Relaxed structures: amorphous Si54Li30Al16 oxide

A learned potential made each cell by melting and quenching, and DFT then relaxed it at 0 K.

A cell of the glass, with its volume free (Al6Li12O59Si22), relaxed in r2SCAN+rVV10:
99
Lattice="10.7816 0 0 0 10.7816 0 0 0 10.7816" pbc="T T T"
Li 8.813 0.475 0.268
Si 6.796 6.599 0.419
O 6.477 8.217 0.497
O 8.332 6.351 0.669
O 10.622 7.937 0.774
Al 10.028 6.286 0.862
O 1.929 1.714 1.154
Li 4.291 4.88 1.402
O 7.306 3.42 1.521
Al 4.163 10.718 1.473
O 8.304 9.77 1.609
O 5.883 5.986 1.658
Si 6.808 9.125 1.771
O 5.698 10.184 2.147
O 4.308 1.565 2.158
O 8.572 1.372 2.344
Si 2.897 2.394 2.306
O 3.038 3.972 2.376
O 10.465 5.742 2.435
O 2.86 9.88 2.39
Li 10.685 8.61 2.513
Li 1.3 0.462 2.57
Si 8.059 2.826 2.814
Si 9.002 10.69 2.833
O 10.535 10.433 2.884
O 6.951 8.101 3.159
Al 6.485 6.274 3.275
O 9.387 3.542 3.397
Li 5.69 1.031 3.499
Si 9.533 5.16 3.596
O 8.017 5.659 3.623
O 2.237 1.788 3.699
O 1.273 7.992 3.726
Si 2.581 8.961 3.702
Li 2.23 4.88 3.796
O 3.841 7.939 3.842
O 6.929 2.684 3.994
O 9.443 8.016 4.049
O 8.09 10.24 4.126
Si 8.019 8.634 4.358
O 5.467 6.066 4.663
Al 0.083 7.292 4.803
Al 2.997 0.859 4.933
O 10.384 5.586 4.947
O 2.328 10.018 4.95
Si 4.089 6.858 5.047
O 4.764 0.61 5.213
O 2.9 5.83 5.327
Si 7.359 2.836 5.602
O 8.489 1.664 5.701
O 7.384 8.329 5.797
O 7.819 4.258 6.094
Li 0.853 9.812 6.185
O 4.395 7.841 6.313
O 3.105 1.903 6.426
O 5.979 2.524 6.432
Li 6.137 5.098 6.4
O 0.086 8.041 6.399
Li 9.439 4.936 6.481
Si 4.717 1.534 6.58
O 10.677 0.481 6.825
Si 9.146 0.862 6.945
Li 3.214 4.97 7.007
Si 7.533 8.911 7.312
O 8.027 10.46 7.333
Li 1.422 1.639 7.476
O 4.91 4.79 7.838
Si 10.246 7.623 7.829
Si 4.517 8.425 7.785
O 10.268 5.975 7.924
O 8.685 8.03 8.03
O 6.09 8.834 8.037
O 4.906 0.999 8.136
O 3.531 9.685 8.075
O 8.85 1.885 8.183
O 0.108 3.534 8.567
O 1.978 5.547 8.622
Li 6.801 0.909 8.776
O 4.019 7.281 8.784
Si 3.716 0.228 9.034
Si 0.424 5.1 8.957
O 0.377 8.266 8.973
O 2.337 1.093 9.078
Si 9.717 2.623 9.331
Si 5.296 4.873 9.368
Si 2.986 6.408 9.634
O 6.349 6.063 9.747
O 5.91 3.54 10.071
O 8.645 3.559 10.098
O 10.439 1.502 10.24
O 3.932 5.259 10.313
Al 1.306 0.926 10.519
O 7.295 1.34 10.501
O 0.118 5.371 10.468
Si 0.933 8.46 10.507
O 4.193 10.659 10.514
O 2.217 7.42 10.617
Si 7.254 2.907 10.742
O 1.244 9.992 10.76

A cell of the glass, with its volume free (Al7Li13O61Si22), relaxed in r2SCAN+rVV10:
103
Lattice="10.9639 0 0 0 10.9639 0 0 0 10.9639" pbc="T T T"
O 5.707 1.764 0.046
Li 2.438 3.609 0.111
Si 4.152 1.403 0.203
O 7.54 3.503 0.186
Li 0.02 5.09 0.212
Si 8.752 6.74 0.151
O 8.025 8.188 0.245
O 4.706 8.178 0.264
O 0.909 2.312 0.406
O 4.043 10.785 0.614
Si 5.237 9.653 0.667
O 10.273 6.858 0.762
O 10.157 10.242 0.939
O 1.608 4.897 1.178
O 7.894 5.847 1.16
O 3.538 2.443 1.308
Si 7.317 4.394 1.546
Si 2.289 6.326 1.469
Li 1.087 1.011 1.871
Li 0.943 3.382 1.981
O 5.792 4.446 1.951
O 3.732 6.364 2.123
O 5.849 9.758 2.12
Si 10.655 7.082 2.355
O 1.29 7.21 2.421
Si 9.979 10.014 2.545
O 8.169 3.914 2.866
O 9.977 8.421 2.885
Si 3.575 2.583 3.01
Al 4.75 5.312 3.015
O 10.087 5.752 3.04
O 8.556 10.562 3.018
O 0.34 10.72 3.168
O 2.003 2.204 3.285
Al 7.081 9.737 3.348
O 10.616 3.189 3.351
O 4.691 1.632 3.577
Si 9.536 4.348 3.613
Li 4.418 10.793 3.612
O 3.697 4.069 3.68
O 7.166 8.108 3.953
O 5.48 6.022 4.438
Li 6.337 1.743 4.53
Al 0.862 2.711 4.55
O 6.2 10.689 4.599
Al 0.94 10.744 4.836
Si 6.177 7.356 4.958
O 2.751 10.803 5.016
O 9.499 4.595 5.236
O 0.539 1.334 5.513
O 1.156 4.217 5.492
Li 3.205 4.725 5.53
O 5.105 8.486 5.537
O 0.16 6.718 5.587
O 0.235 9.403 5.672
Si 10.863 5.154 5.982
Si 5.794 9.916 5.952
O 6.624 2.781 6.154
O 7.041 6.945 6.333
Si 3.183 0.353 6.487
Li 4.85 2.915 6.524
Li 6.502 4.963 6.546
Si 10.888 8.073 6.478
O 7.173 9.6 6.75
O 4.738 10.79 6.837
O 3.231 1.957 6.885
O 9.348 8.068 7.046
O 4.564 4.701 7.14
Li 10.724 1.539 7.152
Si 7.759 8.137 7.202
O 8.956 1.792 7.269
Si 7.692 2.739 7.353
O 10.726 5.143 7.596
O 2.272 10.674 7.64
O 8.011 4.29 7.795
O 0.936 7.945 7.768
Al 2.553 2.394 8.489
Li 1.185 6.156 8.468
Al 1.64 9.347 8.565
O 0.845 2.165 8.657
Si 4.274 4.835 8.714
Al 9.394 4.797 8.71
O 7.211 8.07 8.73
Li 8.415 0.844 8.777
O 6.979 2.157 8.807
Li 4.061 10.566 8.889
O 2.832 4.086 9.035
O 4.192 6.385 9.229
O 3.187 8.85 9.238
O 8.99 6.195 9.646
O 0.48 10.002 9.648
O 8.773 10.035 9.553
O 3.451 1.484 9.712
O 5.39 4.087 9.658
O 10.226 3.836 9.948
Si 0.012 2.394 10.045
Si 7.536 9.064 9.955
O 9.864 1.183 10.083
Si 6.416 2.92 10.126
Si 3.638 7.601 10.151
Si 10.138 10.553 10.336
O 6.271 9.987 10.382
O 2.328 7.043 10.933

A cell of the glass, with its volume free (Al6Li12O59Si22), relaxed in r2SCAN+rVV10:
99
Lattice="10.8255 0 0 0 10.8255 0 0 0 10.8255" pbc="T T T"
O 6.06 5.717 0.05
Al 7.773 6.201 0.146
O 4.036 3.961 0.151
Li 1.703 6.844 0.2
O 7.862 8.054 0.314
O 2.05 8.888 0.266
O 6.492 10.816 0.5
Al 7.991 3.175 0.843
O 8.581 4.815 0.775
Si 5.328 4.565 0.956
O 4.572 9.019 1.198
Li 0.112 2.488 1.351
O 6.303 3.385 1.495
Si 2.973 8.842 1.611
Si 8.264 8.826 1.694
Si 5.711 10.132 1.721
O 9.263 10.136 1.729
O 9.029 2.051 1.764
O 2.604 7.343 2.119
O 4.781 5.469 2.179
O 8.863 7.544 2.453
O 6.893 9.294 2.49
Si 9.47 0.729 2.595
O 5.038 0.43 2.651
O 2.568 9.906 2.684
O 0.252 1.054 2.927
O 0.336 6.401 2.944
Li 5.725 2.245 2.996
Si 1.846 6.72 3.425
Si 9.745 6.878 3.619
Si 4.31 5.411 3.702
Al 3.744 10.672 3.733
O 2.69 5.385 3.782
O 8.659 0.578 3.968
O 8.917 5.656 4.203
O 2.746 1.142 4.261
O 4.906 4.049 4.305
Si 1.142 0.994 4.369
O 4.946 6.724 4.398
Li 7.065 6.321 4.56
O 4.622 9.435 4.578
O 6.654 2.281 4.717
O 1.818 7.661 4.719
O 9.928 8.07 4.711
Li 7.45 9.862 4.67
O 0.72 10.462 5.111
O 0.683 2.281 5.236
Si 5.251 8.119 5.242
Al 8.166 1.604 5.322
O 6.859 8.14 5.338
Al 0.595 8.787 5.293
Si 6.06 3.625 5.395
Al 9.022 4.738 5.73
O 7.087 4.806 5.68
O 0.153 4.798 5.872
O 8.946 2.98 6.047
Li 8.512 7.812 6.192
Si 0.995 3.484 6.252
O 2.596 3.893 6.307
Li 1.223 6.395 6.29
O 7.823 0.198 6.359
O 5.234 3.245 6.734
O 4.509 7.871 6.672
O 9.063 6.089 6.947
O 0.591 8.22 6.944
Si 3.761 3.42 7.332
Li 9.417 2.635 7.813
O 0.691 3.006 7.809
O 9.056 9.114 7.832
O 4.545 10.317 7.801
Si 8.503 10.719 7.787
O 3.326 1.959 7.891
Si 4.442 8.686 8.062
O 9.657 0.874 8.163
Si 10.554 8.55 8.237
O 3.918 4.588 8.46
Si 9.322 5.973 8.518
O 2.896 8.545 8.611
Si 4.002 0.74 8.687
Li 6.008 6.166 8.793
O 9.93 4.539 8.975
O 7.344 10.652 8.96
O 10.375 7.149 9.057
O 5.522 8.084 9.07
O 7.914 6.28 9.215
O 0.531 9.633 9.176
Li 0.173 0.898 9.349
Si 0.451 3.645 9.311
Li 7.269 8.677 9.409
O 5.221 1.343 9.537
O 2.777 0.16 9.635
Si 2.105 9.515 9.604
O 1.637 4.645 9.796
Si 3.246 4.939 9.914
Si 6.717 0.926 10.008
O 7.629 2.209 10.222
O 0.227 2.485 10.353
O 3.361 6.444 10.352
Li 4.912 7.373 10.752

A cell of the glass, with its volume free (Al7Li11O58Si21), relaxed in r2SCAN+rVV10:
97
Lattice="10.7863 0 0 0 10.7863 0 0 0 10.7863" pbc="T T T"
O 1.051 2.097 0.016
O 6.451 10.159 0.102
Si 6.989 2.323 0.237
Li 7.17 8.276 0.203
O 3.885 0.032 0.272
O 6.924 3.936 0.381
O 8.96 8.895 0.393
Al 3.618 5.388 0.632
Si 0.98 7.124 0.571
O 8.441 1.712 0.67
O 2.528 6.732 0.679
Li 8.253 10.611 0.887
Si 5.322 0.125 1.033
O 0.1 5.875 1.077
O 5.852 1.662 1.212
O 7.099 6.481 1.233
Si 10.158 4.471 1.367
O 0.466 8.377 1.544
Al 1.374 2.152 1.783
Si 9.65 8.605 1.809
O 3.05 2.357 2.093
O 0.292 3.438 2.201
O 4.182 4.795 2.205
O 8.849 4.816 2.301
O 0.758 0.652 2.385
O 5.271 10.147 2.429
Si 8.004 6.175 2.587
O 9.027 7.424 2.73
O 9.2 9.954 2.652
Si 3.679 3.502 3.005
Li 6.277 4.408 3.843
Si 0.474 0.532 3.941
O 7.055 6.064 3.857
O 4.931 2.907 3.952
Si 5.728 10.158 4.007
O 7.177 0.192 4.065
O 2.52 3.957 4.092
Si 8.679 10.435 4.127
Li 5.269 6.945 4.224
O 9.708 0.944 4.381
O 5.989 8.658 4.51
O 1.528 1.543 4.709
O 0.791 9.921 4.689
O 4.578 0.046 4.878
Li 2.721 10.592 4.994
Li 7.54 7.704 5.077
O 8.978 9.265 5.229
Si 2.03 2.979 5.269
Si 4.952 2.887 5.604
O 3.984 6.995 5.631
O 5.615 4.426 5.726
Li 4.367 8.811 5.668
Li 9.944 2.105 6.053
O 3.404 2.684 6.135
O 0.714 3.494 6.105
Al 10.522 9.56 6.075
O 5.859 1.944 6.539
O 2.949 9.803 6.615
Li 4.479 0.369 6.736
O 2.329 5.244 6.876
O 10.221 0.226 6.978
Si 3.43 6.432 6.988
O 7.003 6.476 6.998
Si 6.002 5.196 7.125
O 0.635 8.564 7.299
Si 0.984 4.527 7.384
O 8.657 2.183 7.544
O 10.669 5.619 7.682
O 4.616 5.661 7.823
Si 2.223 9.002 7.757
Al 6.937 2.4 7.89
O 2.853 7.536 8.042
Si 9.123 0.686 8.065
O 6.495 4.065 8.133
O 9.004 7.793 8.086
O 7.753 10.63 8.132
Al 10.612 7.224 8.31
Si 7.554 7.208 8.406
O 1.191 3.478 8.598
O 4.813 10.588 8.588
O 6.549 8.327 8.962
O 2.257 9.907 9.137
Al 6.423 10.071 9.096
O 3.059 1.682 9.16
Li 4.662 4.311 9.224
Si 3.503 0.142 9.485
O 9.905 0.744 9.493
O 6.602 1.859 9.519
O 7.588 6.053 9.563
Si 2.109 2.855 9.767
O 0.509 7.587 9.861
Li 10.489 9.502 10.118
O 3.016 4.024 10.403
O 5.103 5.674 10.524
Al 9.945 2.129 10.569
O 9.796 3.844 10.704
Si 6.674 5.485 10.784

A cell of the glass, with its volume free (Al6Li12O59Si22), relaxed in r2SCAN+rVV10:
99
Lattice="10.7968 0 0 0 10.7968 0 0 0 10.7968" pbc="T T T"
O 3.4 3.876 0.024
Si 10.429 4.699 0.144
O 0.095 7.916 0.118
O 4.993 5.812 0.171
O 2.32 1.466 0.349
Si 2.072 3.061 0.416
O 9.112 4.079 0.814
Si 8.204 2.727 0.877
Si 5.871 7.031 0.857
O 9.015 1.424 1.248
O 2.445 7.319 1.155
O 4.836 8.256 1.215
O 2.811 9.963 1.246
O 0.367 5.628 1.262
Si 0.859 7.15 1.307
Si 3.37 8.501 1.854
O 2.09 3.534 1.975
Li 4.139 3.916 2.022
O 7.09 3.047 2.078
O 6.302 6.378 2.324
Li 3.236 0.983 2.51
O 4.645 2.178 2.56
O 9.502 9.903 2.58
O 8.639 7.405 2.71
O 0.413 7.85 2.704
Al 8.795 0.672 2.781
O 6.914 0.62 2.972
Si 6.144 2.114 3.073
Si 9.767 8.46 3.163
O 3.202 8.5 3.426
Si 1.689 3.542 3.525
Si 7.209 7.121 3.46
O 1.838 1.905 3.804
O 9.492 1.789 3.894
O 0.193 3.956 3.939
O 6.464 8.481 3.919
O 2.68 4.647 4.209
Li 1.544 8.127 4.29
Al 6.633 10.17 4.251
O 6.282 2.614 4.647
Li 7.409 4.281 4.58
Si 9.98 2.956 4.847
O 7.541 6.22 4.758
Li 4.376 8.208 4.828
O 9.886 8.511 4.809
O 5.007 10.542 4.788
O 8.226 10.521 4.919
O 0.366 10.62 4.947
Si 1.282 1.142 5.158
Li 10.112 5.53 5.245
O 1.075 6.589 5.344
O 8.949 3.955 5.45
Si 9.678 10.03 5.437
Si 2.36 5.655 5.519
O 2.671 0.821 5.892
O 0.324 2.236 5.889
O 3.669 6.517 5.975
Si 4.079 0.002 6.079
Al 5.716 2.5 6.327
Al 7.703 6.62 6.512
O 4.411 3.597 6.56
O 1.988 4.602 6.731
O 3.589 9.408 6.703
O 7.937 8.296 6.863
O 4.995 0.965 7.039
Li 0.252 7.213 7.006
O 9.669 10.199 7.043
O 9.332 6.061 7.137
O 6.222 6.089 7.162
Si 3.182 3.861 7.542
Al 4.628 6.515 7.481
O 6.95 2.562 7.584
Li 0.718 2.711 7.801
Si 8.539 9.341 7.919
Li 6.685 0.76 8.174
O 10.025 3.538 8.156
Si 9.364 4.925 8.328
Al 3.145 8.939 8.34
O 2.603 2.682 8.418
O 3.752 5.186 8.533
O 1.438 8.37 8.521
Li 3.757 1.275 8.574
O 4.408 7.805 8.634
O 7.36 10.032 8.702
O 7.814 4.79 8.866
Si 7.052 3.39 8.965
O 9.61 8.654 8.997
Li 6.185 8.576 9.306
O 3.245 10.397 9.405
O 5.519 3.637 9.452
Si 0.309 8.846 9.597
O 10.049 5.673 9.687
Si 4.464 4.709 9.96
O 7.586 2.471 10.189
O 0.777 10.286 10.217
Li 8.815 7.331 10.357
O 0.707 3.54 10.547
O 7.017 7.53 10.7
Si 2.281 10.703 10.68

A cell of the glass, with its volume free (Al7Li13O61Si22), relaxed in r2SCAN+rVV10:
103
Lattice="10.7636 0 0 0 10.7636 0 0 0 10.7636" pbc="T T T"
Li 8.039 9.255 0.016
Si 5.438 7.082 0.063
Si 2.234 2.146 0.196
O 0.702 5.181 0.193
O 4.778 5.669 0.223
O 6.235 9.912 0.344
O 8.736 3.28 0.614
O 2.115 0.746 1.101
Li 6.391 0.931 1.138
O 10.092 7.283 1.165
O 2.273 3.44 1.29
Si 1.126 10.223 1.314
Si 1.598 4.883 1.512
O 5.322 7.801 1.495
O 2.058 8.925 1.741
O 2.514 6.22 1.795
O 8.109 9.134 2.021
O 8.156 1.12 2.051
Si 8.59 2.683 2.103
Li 4.572 6.055 2.126
Al 6.243 9.13 2.164
O 7.734 6.163 2.345
Al 8.839 7.501 2.335
O 10.76 10.456 2.436
Si 2.313 7.618 2.659
Al 9.048 10.537 2.774
O 10.003 2.654 2.931
O 0.731 4.772 2.861
O 5.662 10.635 2.942
O 7.515 3.577 2.965
Si 7.225 5.113 3.428
O 3.687 7.663 3.499
O 1.153 7.373 3.729
Si 0.198 3.592 3.811
O 5.565 5.171 3.782
O 9.407 7.896 3.942
O 6.299 8.205 3.865
Li 3.336 2.715 4.423
Si 5.316 0.115 4.515
Si 4.839 8.097 4.549
O 9.07 10.664 4.522
O 1.357 2.76 4.605
Si 0.022 7.849 4.763
O 4.581 1.466 4.93
O 7.864 5.506 4.858
O 10.156 4.344 4.987
Li 7.808 7.503 5
Li 0.604 0.335 5.073
O 4.495 9.569 5.131
Si 5.104 5.294 5.386
O 6.662 0.184 5.487
O 0.519 9.186 5.522
O 3.858 4.255 5.643
O 4.833 6.895 5.687
Si 8.164 10.454 5.817
O 10.565 6.833 5.996
Li 6.133 2.094 6.186
O 7.986 2.76 6.35
Al 7.782 4.504 6.332
Si 10.395 5.28 6.318
O 2.131 0.063 6.432
Al 1.178 3.058 6.382
O 8.169 8.892 6.405
O 6.09 4.746 6.511
Li 3.638 0.997 6.614
Si 1.641 9.354 6.787
O 10.627 2.065 6.897
O 1.019 4.733 6.912
O 8.685 0.437 7.149
O 2.481 8.036 7.085
O 2.632 2.604 7.163
Si 9.063 2.017 7.332
Si 3.847 3.698 7.289
O 9.148 5.006 7.259
Li 2.083 6.151 7.667
Li 4.146 7.425 7.75
O 5.006 2.599 7.759
O 7.64 6.988 8.018
Si 7.968 8.573 8.004
O 0.706 9.716 8.132
Li 1.228 1.08 8.241
O 3.626 5.007 8.173
O 6.761 9.468 8.56
O 8.911 2.463 8.863
O 4.612 0.039 9.089
O 9.178 8.89 9.095
Al 4.965 1.742 9.332
O 7.099 4.601 9.269
Si 7.76 6.039 9.369
Si 0.047 8.989 9.38
O 0.58 7.463 9.61
O 4.824 8.13 9.654
Si 5.544 9.634 9.653
O 9.295 5.851 9.824
O 1.053 2.154 9.907
Li 4.074 4.433 9.932
Al 7.679 3.088 9.95
Li 10.326 3.176 10.045
O 6.401 1.985 10.268
O 3.673 2.411 10.268
O 7.064 7.051 10.465
Si 10.526 6.467 10.626
O 0.307 9.874 10.697
